Relaxed structures: Pnma GeS(100) on Fmmm Cs2P3(111)

7 cells of GeS(100) on 2 of Cs2P3(111), with [02-1] along [10-1]; the film is strained by +4.8% and −3.0% in the plane and −0.3% along its normal. The learned potential PET-MAD placed the film on the substrate, for up to three pairs of terminations. DFT then relaxed up to 6 Å on each side of the interface, with the rest of the substrate held and the rest of the film rigid, and the same atoms of each slab alone.

The interface (32 Cs, 70 Ge, 48 P and 70 S atoms), relaxed in r2SCAN+rVV10:
220
Lattice="3.2338 8.2317 0 -10.4867 8.2317 0 0 0 64" pbc="T T F"
Cs -7.005 10.684 7.389
Cs -0.145 10.684 7.389
P 0 1.278 7.538
P -3.626 9.509 7.538
Cs -8.24 6.579 7.782
Cs -1.38 6.579 7.782
P -0.023 3.247 8.367
P -4.857 7.982 8.38
P 2.003 7.982 8.38
P -3.65 11.478 8.367
P -6.158 8.443 10.025
P 0.702 8.443 10.025
P -1.261 3.701 10.07
P -4.888 11.933 10.07
Cs -4.688 5.139 10.794
Cs -8.315 13.371 10.794
P -2.537 2.178 10.892
P -6.163 10.41 10.892
Cs -9.648 9.187 11.043
Cs -2.788 9.187 11.043
Cs -6.5 7.944 13.65
Cs 0.36 7.944 13.65
P -3.141 6.709 13.774
P -6.767 14.94 13.774
Cs -0.982 3.72 13.887
Cs -4.608 11.951 13.887
P -4.412 5.161 14.546
P -8.038 13.393 14.546
P -10.001 8.658 14.665
P -3.141 8.658 14.665
P -5.683 5.589 16.222
P 1.177 5.589 16.222
P -0.785 0.853 16.341
P -4.412 9.085 16.341
Cs -7.842 10.527 17.001
Cs -0.982 10.527 17.001
P -5.683 7.538 17.114
P 1.177 7.538 17.114
Cs -2.323 6.303 17.237
Cs -5.95 14.534 17.237
Cs -6.108 5.094 19.879
Cs 0.753 5.094 19.879
P -2.748 3.859 20.002
P -6.374 12.091 20.002
Cs -0.589 0.87 20.115
Cs -4.215 9.102 20.115
P -7.646 10.544 20.774
P -0.785 10.544 20.774
P -2.748 5.809 20.894
P -6.374 14.04 20.894
P -8.917 10.971 22.45
P -2.057 10.971 22.45
P -4.019 6.236 22.57
P -7.646 14.467 22.57
Cs -7.449 7.677 23.229
Cs -0.589 7.677 23.229
P -5.29 4.688 23.342
P 1.57 4.688 23.342
Cs -1.931 3.454 23.465
Cs -5.557 11.685 23.465
P 0.912 9.2 26.143
Cs -2.427 10.431 26.078
Cs -9.357 10.516 26.234
Cs -3.803 6.191 26.342
P -6.023 9.243 26.346
Cs -7.43 14.462 26.419
P -0.332 7.619 26.942
P -2.28 2.893 27.126
P -7.252 7.695 27.161
P -5.986 11.159 27.272
P -1.682 8.098 28.55
P -3.653 3.337 28.718
P -8.473 8.082 28.902
P -7.134 11.602 29.04
Cs -0.547 4.915 29.621
Cs 1.718 8.671 29.647
P -1.59 9.987 29.56
Cs -3.796 13.016 29.6
P -8.552 10.101 29.723
Cs -4.952 8.757 29.771
Ge -7.729 9.183 31.962
Ge -2.128 7.641 32.745
Ge 0.635 10.012 32.739
Ge -7.089 14.626 32.696
Ge 0.48 3.983 32.834
Ge -4.959 5.235 32.802
S -9.997 8.935 32.778
Ge -4.707 11.207 32.789
S 0.945 6.421 32.907
S -7.117 11.474 32.911
S -2.004 4.143 33.002
S -4.525 7.633 33.046
S -1.741 10.065 33.098
S -4.152 13.559 33.051
S -1.789 7.089 35.047
S -7.269 8.312 35.041
S 1.083 9.41 35.014
S -6.876 14.265 35.042
S 0.711 3.553 35.112
S -4.703 4.745 35.105
S -4.438 10.65 35.08
Ge 0.319 1.08 35.183
Ge 0.622 7.01 35.274
Ge -7.332 11.785 35.294
Ge -2.283 4.682 35.355
Ge -4.964 8.224 35.408
Ge -2.016 10.558 35.425
Ge -4.461 14.245 35.434
Ge -3.075 2.665 37.947
Ge -0.191 5.017 37.947
Ge -5.609 6.193 37.947
Ge 2.693 7.369 37.947
Ge -2.725 8.545 37.947
Ge -8.144 9.72 37.947
Ge -5.26 12.072 37.947
S -0.675 2.589 38.234
S -3.209 6.117 38.234
S -8.628 7.293 38.234
S -0.325 8.469 38.234
S -5.744 9.645 38.234
S -2.86 11.996 38.234
S -8.278 13.172 38.234
S -3.386 3.174 40.303
S -0.502 5.526 40.303
S -5.92 6.702 40.303
S 2.382 7.877 40.303
S -3.036 9.053 40.303
S -8.455 10.229 40.303
S -5.571 12.581 40.303
Ge -0.37 2.071 40.591
Ge -2.904 5.599 40.591
Ge -8.322 6.775 40.591
Ge -0.02 7.951 40.591
Ge -5.438 9.127 40.591
Ge -2.554 11.479 40.591
Ge -7.972 12.655 40.591
Ge 0.44 4.166 43.185
Ge -4.978 5.342 43.185
Ge -2.094 7.694 43.185
Ge -7.512 8.87 43.185
Ge 0.79 10.046 43.185
Ge -4.628 11.222 43.185
Ge -7.162 14.75 43.185
S -1.958 4.246 43.479
S 0.926 6.598 43.479
S -4.492 7.774 43.479
S -9.911 8.95 43.479
S -1.608 10.126 43.479
S -7.027 11.302 43.479
S -4.143 13.653 43.479
S 0.748 3.65 45.539
S -4.67 4.826 45.539
S -1.786 7.178 45.539
S -7.205 8.354 45.539
S 1.098 9.53 45.539
S -4.32 10.706 45.539
S -6.855 14.234 45.539
Ge 0.264 1.227 45.834
Ge -2.27 4.755 45.834
Ge 0.614 7.107 45.834
Ge -4.804 8.283 45.834
Ge -1.92 10.635 45.834
Ge -7.338 11.811 45.834
Ge -4.454 14.163 45.834
Ge -3.075 2.665 48.43
Ge -0.191 5.017 48.43
Ge -5.609 6.193 48.43
Ge 2.693 7.369 48.43
Ge -2.725 8.545 48.43
Ge -8.144 9.72 48.43
Ge -5.26 12.072 48.43
S -0.675 2.589 48.718
S -3.209 6.117 48.718
S -8.628 7.293 48.718
S -0.325 8.469 48.718
S -5.744 9.645 48.718
S -2.86 11.996 48.718
S -8.278 13.172 48.718
S -3.386 3.174 50.786
S -0.502 5.526 50.786
S -5.92 6.702 50.786
S 2.382 7.877 50.786
S -3.036 9.053 50.786
S -8.455 10.229 50.786
S -5.571 12.581 50.786
Ge -0.37 2.071 51.074
Ge -2.904 5.599 51.074
Ge -8.322 6.775 51.074
Ge -0.02 7.951 51.074
Ge -5.438 9.127 51.074
Ge -2.554 11.479 51.074
Ge -7.972 12.655 51.074
Ge 0.408 3.995 53.777
Ge -5.01 5.171 53.777
Ge -2.126 7.523 53.777
Ge -7.545 8.699 53.777
Ge 0.758 9.875 53.777
Ge -4.66 11.051 53.777
Ge -7.195 14.578 53.777
S -1.992 4.082 54.068
S 0.892 6.434 54.068
S -4.526 7.609 54.068
S -9.944 8.785 54.068
S -1.642 9.961 54.068
S -7.06 11.137 54.068
S -4.176 13.489 54.068
S 0.719 3.471 56.1
S -4.699 4.646 56.1
S -1.815 6.998 56.1
S -7.234 8.174 56.1
S 1.069 9.35 56.1
S -4.35 10.526 56.1
S -6.884 14.054 56.1
Ge 0.254 1.052 56.397
Ge -2.28 4.58 56.397
Ge 0.604 6.931 56.397
Ge -4.815 8.107 56.397
Ge -1.931 10.459 56.397
Ge -7.349 11.635 56.397
Ge -4.465 13.987 56.397

The strained slab of Pnma GeS(100) alone (70 Ge and 70 S atoms), relaxed in r2SCAN+rVV10:
140
Lattice="3.2338 8.2317 0 -10.4867 8.2317 0 0 0 38.4" pbc="T T F"
Ge 0.381 4.115 7.353
Ge -5.037 5.293 7.354
Ge -2.154 7.644 7.353
Ge -7.571 8.818 7.353
Ge 0.73 9.996 7.352
Ge -4.687 11.173 7.353
Ge -7.221 14.699 7.353
S -2.04 4.18 7.631
S 0.845 6.531 7.631
S -4.574 7.708 7.631
S -9.991 8.883 7.632
S -1.691 10.06 7.631
S -7.107 11.234 7.632
S -4.223 13.589 7.631
S 0.667 3.606 9.68
S -4.753 4.784 9.681
S -1.868 7.135 9.68
S -7.285 8.312 9.68
S 1.017 9.486 9.679
S -4.4 10.663 9.68
S -6.936 14.19 9.68
Ge 0.197 1.184 9.968
Ge -2.338 4.713 9.967
Ge 0.546 7.064 9.967
Ge -4.872 8.241 9.967
Ge -1.987 10.594 9.967
Ge -7.405 11.768 9.967
Ge -4.522 14.122 9.967
Ge -3.122 2.767 12.636
Ge -0.238 5.119 12.636
Ge -5.657 6.295 12.636
Ge 2.646 7.471 12.636
Ge -2.773 8.647 12.636
Ge -8.191 9.823 12.636
Ge -5.307 12.175 12.636
S -0.722 2.691 12.924
S -3.257 6.219 12.924
S -8.675 7.395 12.924
S -0.373 8.571 12.924
S -5.791 9.747 12.924
S -2.907 12.099 12.924
S -8.325 13.275 12.924
S -3.433 3.276 14.992
S -0.549 5.628 14.992
S -5.968 6.804 14.992
S 2.335 7.98 14.992
S -3.084 9.156 14.992
S -8.502 10.332 14.992
S -5.618 12.684 14.992
Ge -0.417 2.174 15.28
Ge -2.951 5.702 15.28
Ge -8.37 6.878 15.28
Ge -0.067 8.053 15.28
Ge -5.485 9.229 15.28
Ge -2.601 11.581 15.28
Ge -8.02 12.757 15.28
Ge 0.393 4.268 17.875
Ge -5.025 5.444 17.875
Ge -2.141 7.796 17.875
Ge -7.559 8.972 17.875
Ge 0.743 10.148 17.875
Ge -4.675 11.324 17.875
Ge -7.21 14.852 17.875
S -2.005 4.348 18.168
S 0.879 6.7 18.168
S -4.54 7.876 18.168
S -9.958 9.052 18.168
S -1.656 10.228 18.168
S -7.074 11.404 18.168
S -4.19 13.756 18.168
S 0.701 3.752 20.229
S -4.718 4.928 20.229
S -1.833 7.28 20.229
S -7.252 8.456 20.229
S 1.05 9.632 20.229
S -4.368 10.808 20.229
S -6.902 14.336 20.229
Ge 0.217 1.33 20.523
Ge -2.317 4.857 20.523
Ge 0.567 7.209 20.523
Ge -4.851 8.385 20.523
Ge -1.967 10.737 20.523
Ge -7.386 11.913 20.523
Ge -4.502 14.265 20.523
Ge -3.122 2.767 23.12
Ge -0.238 5.119 23.12
Ge -5.657 6.295 23.12
Ge 2.646 7.471 23.12
Ge -2.773 8.647 23.12
Ge -8.191 9.823 23.12
Ge -5.307 12.175 23.12
S -0.722 2.691 23.408
S -3.257 6.219 23.408
S -8.675 7.395 23.408
S -0.373 8.571 23.408
S -5.791 9.747 23.408
S -2.907 12.099 23.408
S -8.325 13.275 23.408
S -3.433 3.276 25.476
S -0.549 5.628 25.476
S -5.968 6.804 25.476
S 2.335 7.98 25.476
S -3.084 9.156 25.476
S -8.502 10.332 25.476
S -5.618 12.684 25.476
Ge -0.417 2.174 25.764
Ge -2.951 5.702 25.764
Ge -8.37 6.878 25.764
Ge -0.067 8.053 25.764
Ge -5.485 9.229 25.764
Ge -2.601 11.581 25.764
Ge -8.02 12.757 25.764
Ge 0.361 4.097 28.467
Ge -5.058 5.273 28.467
Ge -2.174 7.625 28.467
Ge -7.592 8.801 28.467
Ge 0.71 9.977 28.467
Ge -4.708 11.153 28.467
Ge -7.242 14.681 28.467
S -2.039 4.184 28.758
S 0.845 6.536 28.758
S -4.573 7.712 28.758
S -9.992 8.888 28.758
S -1.689 10.064 28.758
S -7.108 11.24 28.758
S -4.224 13.592 28.758
S 0.672 3.573 30.789
S -4.747 4.749 30.789
S -1.863 7.101 30.789
S -7.281 8.277 30.789
S 1.021 9.453 30.789
S -4.397 10.629 30.789
S -6.931 14.156 30.789
Ge 0.207 1.154 31.087
Ge -2.328 4.682 31.087
Ge 0.556 7.034 31.087
Ge -4.862 8.21 31.087
Ge -1.978 10.562 31.087
Ge -7.396 11.738 31.087
Ge -4.512 14.089 31.087
